Relaxed structures: Ag(001) on Mo2N(100) (anti-anatase structure)

The metal film is strained to fit the substrate, and the learned potential PET-MAD placed it. DFT then relaxed the substrate's upper half and the film's two nearest planes, with the rest of the film rigid.

The strained film alone (48 Ag atoms), relaxed in r2SCAN+rVV10:
48
Lattice="4.2477 7.9034 0 -8.4955 7.9034 0 0 0 26.2846" pbc="T T F"
Ag -0.267 1.695 14.213
Ag 1.171 4.329 14.198
Ag 2.576 6.949 14.205
Ag -6.156 8.227 14.214
Ag -4.725 10.855 14.209
Ag -3.352 13.498 14.208
Ag -1.818 4.222 14.647
Ag -4.598 5.695 14.648
Ag -3.18 8.302 14.641
Ag 1.016 9.494 14.645
Ag -1.758 10.962 14.647
Ag -0.401 6.854 14.65
Ag -6.745 10.219 16.168
Ag -5.331 12.82 16.18
Ag -3.914 15.488 16.178
Ag -2.494 6.267 16.539
Ag -1.078 8.9 16.533
Ag 0.327 11.543 16.536
Ag -1.351 2.259 16.653
Ag 0.084 4.888 16.652
Ag 1.499 7.525 16.663
Ag -5.076 7.636 16.664
Ag -3.652 10.268 16.664
Ag -2.253 12.912 16.653
Ag 0.512 2.973 18.639
Ag -1.966 4.291 18.639
Ag -4.444 5.608 18.639
Ag 1.928 5.608 18.639
Ag -6.921 6.925 18.639
Ag -0.55 6.925 18.639
Ag -3.028 8.242 18.639
Ag 3.344 8.242 18.639
Ag -5.506 9.56 18.639
Ag 0.866 9.56 18.639
Ag -1.612 10.877 18.639
Ag -4.09 12.194 18.639
Ag -1.435 2.315 20.677
Ag -0.019 4.949 20.677
Ag -2.497 6.266 20.677
Ag -4.975 7.584 20.677
Ag 1.397 7.584 20.677
Ag -7.452 8.901 20.677
Ag -1.081 8.901 20.677
Ag -3.559 10.218 20.677
Ag -6.036 11.535 20.677
Ag 0.335 11.535 20.677
Ag -2.143 12.853 20.677
Ag -4.621 14.17 20.677

The substrate's slab alone (48 Mo and 24 N atoms), relaxed in r2SCAN+rVV10:
72
Lattice="4.2477 7.9034 0 -8.4955 7.9034 0 0 0 26.2846" pbc="T T F"
N -2.124 2.104 5.5
N -4.247 7.781 5.5
N 0.001 7.781 5.5
N -6.372 10.008 5.5
N -2.124 10.008 5.5
N -4.247 15.684 5.5
Mo 0 1.969 5.732
Mo -2.123 4.14 5.71
Mo 2.125 4.14 5.71
Mo -4.247 5.746 5.711
Mo 0.001 5.746 5.711
Mo -6.37 7.918 5.732
Mo -2.123 7.918 5.732
Mo 2.125 7.918 5.732
Mo -4.248 9.873 5.732
Mo 0 9.873 5.732
Mo -2.123 12.043 5.71
Mo -4.247 13.65 5.711
Mo 0 0.11 7.729
Mo 0 3.841 7.729
N -2.124 3.952 7.729
N 2.124 3.952 7.729
N -4.248 5.928 7.729
N 0 5.927 7.729
Mo -6.372 6.038 7.729
Mo -2.124 6.038 7.729
Mo 2.124 6.038 7.729
Mo -4.248 8.014 7.729
Mo 0 8.014 7.729
Mo -6.372 9.769 7.729
Mo -2.124 9.769 7.729
Mo 2.124 9.769 7.729
Mo -4.248 11.745 7.729
Mo 0 11.745 7.729
N -2.124 11.855 7.729
N -4.248 13.831 7.729
Mo -6.382 7.7 9.849
Mo -2.134 7.7 9.849
Mo 2.114 7.7 9.849
N -0.02 0.021 9.885
Mo 0.01 2.174 9.852
Mo -2.126 4.043 9.921
Mo 2.122 4.043 9.921
Mo -4.246 5.832 9.92
Mo 0.002 5.832 9.92
N -4.268 7.924 9.885
N -0.02 7.924 9.885
N -6.351 9.853 9.882
N -2.103 9.853 9.882
N 2.144 9.853 9.882
Mo -4.237 10.078 9.852
Mo 0.01 10.078 9.852
Mo -2.126 11.947 9.921
Mo -4.246 13.736 9.92
Mo 0.005 0.207 11.887
Mo -4.246 3.963 11.903
Mo 0.001 3.963 11.903
Mo -2.125 5.925 11.902
Mo 2.122 5.925 11.902
Mo -4.243 8.11 11.887
Mo 0.005 8.11 11.887
Mo -6.377 9.69 11.881
Mo -2.13 9.69 11.881
Mo 2.118 9.69 11.881
Mo -4.246 11.867 11.903
Mo -2.125 13.829 11.902
N -2.118 3.825 12.132
N -4.254 6.067 12.125
N -0.006 6.067 12.125
N -6.366 11.728 12.132
N -2.118 11.728 12.132
N -4.254 13.971 12.125

The strained film alone (48 Ag atoms), relaxed in r2SCAN+rVV10:
48
Lattice="4.2477 7.9034 0 -8.4955 7.9034 0 0 0 26.2846" pbc="T T F"
Ag 0.831 2.443 14.388
Ag -1.647 3.76 14.388
Ag -4.125 5.077 14.388
Ag 2.247 5.077 14.388
Ag -6.603 6.395 14.388
Ag -0.231 6.395 14.388
Ag -2.709 7.712 14.388
Ag 3.663 7.712 14.388
Ag -5.187 9.029 14.388
Ag 1.185 9.029 14.388
Ag -1.293 10.346 14.388
Ag -3.771 11.664 14.388
Ag -1.116 1.785 16.382
Ag 0.3 4.419 16.382
Ag -2.178 5.737 16.382
Ag -4.655 7.054 16.382
Ag 1.716 7.054 16.382
Ag -7.133 8.371 16.382
Ag -0.762 8.371 16.382
Ag -3.239 9.688 16.382
Ag -5.717 11.005 16.382
Ag 0.654 11.005 16.382
Ag -1.824 12.323 16.382
Ag -4.301 13.64 16.382
Ag 0.833 2.445 18.418
Ag -1.645 3.762 18.418
Ag -4.123 5.079 18.418
Ag 2.249 5.079 18.418
Ag -6.601 6.397 18.418
Ag -0.229 6.397 18.418
Ag -2.707 7.714 18.418
Ag 3.665 7.714 18.418
Ag -5.185 9.031 18.418
Ag 1.187 9.031 18.418
Ag -1.291 10.348 18.418
Ag -3.769 11.666 18.418
Ag -1.114 1.786 20.456
Ag 0.302 4.421 20.456
Ag -2.176 5.738 20.456
Ag -4.654 7.055 20.456
Ag 1.718 7.055 20.456
Ag -7.132 8.373 20.456
Ag -0.76 8.373 20.456
Ag -3.238 9.69 20.456
Ag -5.716 11.007 20.456
Ag 0.656 11.007 20.456
Ag -1.822 12.324 20.456
Ag -4.3 13.641 20.456
